Relaxed structures from a DFT study of these cases:
- pentakis(dimethylamido)tantalum adsorbed on a full inhibitor layer of aniline (bound by aniline → C6H6N* + ½ H2; 2.0 per nm²) on bare W(110)
- the reaction [C6H5N]H* + Ta(NMe2)5 → [C6H5N]Ta(NMe2)4* + HNMe2 (Ta(NMe2)5 = pentakis(dimethylamido)tantalum) at a full inhibitor layer of aniline (bound by aniline → C6H6N* + ½ H2; 2.0 per nm²) on bare W(110)
- the reaction Ta(NMe2)5 → Ta(NMe2)4* + NMe2* (Ta(NMe2)5 = pentakis(dimethylamido)tantalum) at a full inhibitor layer of aniline (bound by aniline → C6H6N* + ½ H2; 2.0 per nm²) on bare W(110)
- pentakis(dimethylamido)tantalum adsorbed on a full inhibitor layer of aniline (bound by aniline → C6H6N* + ½ H2; 2.0 per nm²), less one molecule per cell, on bare W(110)
- the reaction Ta(NMe2)5 → Ta(NMe2)4* + NMe2* (Ta(NMe2)5 = pentakis(dimethylamido)tantalum) at a full inhibitor layer of aniline (bound by aniline → C6H6N* + ½ H2; 2.0 per nm²), less one molecule per cell, on bare W(110)

They can include metastable forms and reference structures, such as a clean host or a free molecule. Learned potentials proposed many of the starting structures, and made any amorphous part.

A slab (C22H42N7TaW84), relaxed in r2SCAN+rVV10 with the first 42 atoms held:
156
Lattice="12.9382 0 0 -5.9863 11.47 0 0 0 27.5" pbc="T T F"
W 3.862 0.273 6
W 11.586 0.819 6
W 6.373 1.365 6
W 1.159 1.912 6
W 8.883 2.458 6
W 3.669 3.004 6
W -1.545 3.55 6
W 6.179 4.096 6
W 0.965 4.643 6
W 8.69 5.189 6
W 3.476 5.735 6
W -1.738 6.281 6
W 5.986 6.827 6
W 0.772 7.374 6
W 8.497 7.92 6
W 3.283 8.466 6
W -1.931 9.012 6
W 5.793 9.558 6
W 0.579 10.104 6
W -4.635 10.651 6
W 3.09 11.197 6
W 0 0 8.235
W 7.724 0.546 8.235
W 2.51 1.092 8.235
W 10.235 1.639 8.235
W 5.021 2.185 8.235
W -0.193 2.731 8.235
W 7.531 3.277 8.235
W 2.317 3.823 8.235
W 10.042 4.37 8.235
W 4.828 4.916 8.235
W -0.386 5.462 8.235
W 7.338 6.008 8.235
W 2.124 6.554 8.235
W -3.09 7.101 8.235
W 4.635 7.647 8.235
W -0.579 8.193 8.235
W 7.145 8.739 8.235
W 1.931 9.285 8.235
W -3.283 9.832 8.235
W 4.441 10.378 8.235
W -0.772 10.924 8.235
W 6.379 1.346 10.439
W 8.872 2.479 10.441
W 0.939 4.631 10.443
W 0.771 7.388 10.45
W 3.865 0.283 10.487
W 11.595 0.824 10.482
W 1.171 1.903 10.511
W 3.68 3.013 10.508
W -1.568 3.538 10.473
W 6.182 4.082 10.462
W 8.692 5.206 10.465
W 3.467 5.729 10.478
W -1.748 6.277 10.465
W 5.966 6.815 10.488
W 8.491 7.918 10.471
W 3.293 8.476 10.483
W -1.932 9.01 10.469
W 5.798 9.573 10.5
W 0.583 10.093 10.464
W -4.623 10.66 10.473
W 3.098 11.204 10.478
W 7.502 3.264 12.525
W 7.684 0.528 12.602
W -0.433 5.451 12.574
W 7.384 6.003 12.635
W 2.083 6.585 12.609
W -3.078 7.103 12.646
W -0.576 8.165 12.623
W 7.182 8.692 12.615
W 1.951 9.286 12.631
W -3.247 9.828 12.62
W -0.739 10.869 12.607
W 2.571 1.047 12.722
W 10.165 1.654 12.672
W 5.04 2.141 12.68
W 2.224 3.923 12.723
W 10.086 4.401 12.724
W 4.669 7.638 12.667
W 4.463 10.375 12.714
W -0.18 2.736 12.751
W 4.95 4.881 12.784
W -5.941 11.445 12.768
N 3.789 1.855 14.406
N 10 3.083 14.423
C 4.036 6.06 14.548
C 3.817 3.267 14.647
C 2.656 5.441 14.573
C 10.98 2.102 14.685
C 5.497 11.124 14.736
C 10.481 0.727 14.76
C 2.561 3.982 14.828
H 4.088 7.133 14.83
C 0.356 1.346 14.933
C -0.561 2.471 14.902
H 9.144 2.91 14.94
C 5.08 3.884 14.971
C 5.178 5.29 15.016
C 6.883 11.454 14.993
H 1.884 6.012 15.104
H 5.184 10.145 15.109
H 4.172 1.283 15.154
H 9.565 0.545 15.318
H 1.368 1.543 15.27
H 5.913 3.259 15.272
H 6.054 5.787 15.416
H -5.392 10.715 15.425
H -0.354 3.338 15.522
H 2.056 8.355 15.512
H 1.86 3.615 15.573
H 1.539 10.045 15.563
H 7.552 1.782 15.77
H 0.393 8.745 15.941
H 5.915 0.112 15.991
C 1.435 9.082 16.069
H 3.938 8.412 16.587
H 5.679 8.741 16.667
C 7.725 1.781 16.866
C 6.073 0.133 17.085
H 8.752 2.082 17.057
H 11.467 0.59 17.349
H 7.053 2.544 17.289
C 4.773 8.559 17.267
N 7.448 0.472 17.42
H 5.39 0.89 17.501
H 10.913 2.264 17.496
N 1.818 9.173 17.455
H -0.194 10.628 17.48
H 2.297 7.109 17.612
H 4.948 7.619 17.814
H 0.632 7.53 18.035
C 11.109 1.336 18.056
C 1.674 7.877 18.096
N 4.512 9.658 18.179
H 6.575 10.157 18.291
Ta 2.772 10.702 18.409
N 9.929 0.871 18.749
H 11.922 1.566 18.762
C 5.725 9.907 18.944
H 1.962 7.926 19.147
H 9.232 2.837 19.159
H 6.009 9.003 19.502
C 9.465 1.892 19.673
H 5.585 10.722 19.652
H 0.117 10.923 19.763
H 8.566 1.566 20.198
N 2.093 10.386 20.232
H 10.238 2.119 20.421
C 0.701 10.542 20.601
H 0.265 9.582 20.912
H 3.941 9.781 21.023
C 2.906 9.92 21.335
H 0.591 11.245 21.439
H 2.536 8.96 21.721
H 2.892 10.639 22.166

A slab (C22H42N7TaW84), relaxed in r2SCAN+rVV10 with the first 42 atoms held:
156
Lattice="12.9382 0 0 -5.9863 11.47 0 0 0 27.5" pbc="T T F"
W 3.862 0.273 6
W 11.586 0.819 6
W 6.373 1.365 6
W 1.159 1.912 6
W 8.883 2.458 6
W 3.669 3.004 6
W -1.545 3.55 6
W 6.179 4.096 6
W 0.965 4.643 6
W 8.69 5.189 6
W 3.476 5.735 6
W -1.738 6.281 6
W 5.986 6.827 6
W 0.772 7.374 6
W 8.497 7.92 6
W 3.283 8.466 6
W -1.931 9.012 6
W 5.793 9.558 6
W 0.579 10.104 6
W -4.635 10.651 6
W 3.09 11.197 6
W 0 0 8.235
W 7.724 0.546 8.235
W 2.51 1.092 8.235
W 10.235 1.639 8.235
W 5.021 2.185 8.235
W -0.193 2.731 8.235
W 7.531 3.277 8.235
W 2.317 3.823 8.235
W 10.042 4.37 8.235
W 4.828 4.916 8.235
W -0.386 5.462 8.235
W 7.338 6.008 8.235
W 2.124 6.554 8.235
W -3.09 7.101 8.235
W 4.635 7.647 8.235
W -0.579 8.193 8.235
W 7.145 8.739 8.235
W 1.931 9.285 8.235
W -3.283 9.832 8.235
W 4.441 10.378 8.235
W -0.772 10.924 8.235
W 6.381 1.348 10.436
W 8.872 2.478 10.443
W 0.938 4.634 10.445
W 3.862 0.283 10.482
W 11.595 0.823 10.485
W 1.168 1.904 10.511
W 3.68 3.015 10.506
W -1.569 3.537 10.474
W 6.182 4.082 10.463
W 8.691 5.204 10.463
W 3.467 5.729 10.478
W -1.748 6.276 10.461
W 5.967 6.814 10.489
W 0.77 7.389 10.451
W 8.491 7.92 10.472
W 3.294 8.477 10.483
W -1.933 9.01 10.468
W 5.798 9.573 10.501
W 0.584 10.094 10.463
W -4.623 10.659 10.477
W 3.1 11.203 10.48
W 7.501 3.262 12.528
W 7.691 0.527 12.607
W -0.433 5.45 12.573
W 7.383 6.002 12.637
W 2.084 6.589 12.609
W -3.08 7.097 12.634
W -0.569 8.166 12.618
W 7.179 8.691 12.616
W 1.951 9.286 12.636
W -3.246 9.827 12.637
W -0.729 10.872 12.593
W 2.563 1.057 12.704
W 10.164 1.654 12.682
W 5.042 2.136 12.674
W 2.22 3.93 12.726
W 10.082 4.401 12.723
W 4.67 7.636 12.666
W 4.462 10.372 12.716
W -0.182 2.736 12.753
W 4.95 4.877 12.785
W -5.945 11.444 12.772
N 3.782 1.863 14.393
N 10.001 3.092 14.434
C 4.05 6.062 14.545
C 3.818 3.274 14.641
C 2.668 5.448 14.568
C 10.982 2.111 14.699
C 5.487 11.129 14.75
C 10.478 0.74 14.779
C 2.564 3.991 14.828
H 4.103 7.136 14.826
C 0.353 1.343 14.941
C -0.557 2.474 14.907
H 9.143 2.915 14.949
C 5.083 3.883 14.975
C 5.189 5.288 15.017
C 6.875 11.454 14.999
H 4.151 1.295 15.15
H 1.903 6.022 15.102
H -3.047 9.681 15.142
H 5.175 10.15 15.127
H 9.56 0.569 15.335
H 1.367 1.537 15.273
H 5.914 3.254 15.276
H 6.068 5.781 15.414
H -5.402 10.709 15.421
H -0.342 3.344 15.522
H 1.868 3.629 15.581
H -0.481 6.209 15.604
H -1.743 10.791 15.584
H 2.584 9.308 15.657
H -1.835 7.322 15.775
H 1.403 8.005 15.781
H 6.164 0.95 15.885
C -2.619 10.278 15.985
C -1.204 6.628 16.33
H -3.386 11.022 16.257
H 1.454 11.307 16.349
C 2.153 8.558 16.35
H 2.973 7.874 16.623
H -1.824 5.783 16.67
H -3.809 8.038 16.699
C 6.687 0.511 16.753
N -2.259 9.433 17.083
H 4.22 1.218 17.288
H 7.19 1.342 17.275
H 1.154 5.993 17.338
N -0.529 7.286 17.424
C -3.395 8.645 17.519
N 1.565 9.167 17.513
N -0.209 11.272 17.623
H 3.088 10.64 17.69
H -4.205 9.297 17.882
Ta -0.415 9.257 17.93
C 4.752 0.707 18.107
C 0.402 6.363 18.052
H -3.115 7.969 18.327
C 2.56 9.878 18.287
H -0.132 5.484 18.443
H 4.007 0.175 18.703
H 5.193 1.497 18.732
H 3.324 9.183 18.665
H 0.933 6.837 18.88
H 2.108 10.382 19.142
H -1.486 7.255 19.93
N -0.64 9.18 19.896
H 0.163 11.086 20.273
C -1.227 8.06 20.615
C -0.255 10.238 20.814
H -2.136 8.371 21.148
H -0.525 7.665 21.362
H -1.121 10.591 21.39
H 0.495 9.879 21.532
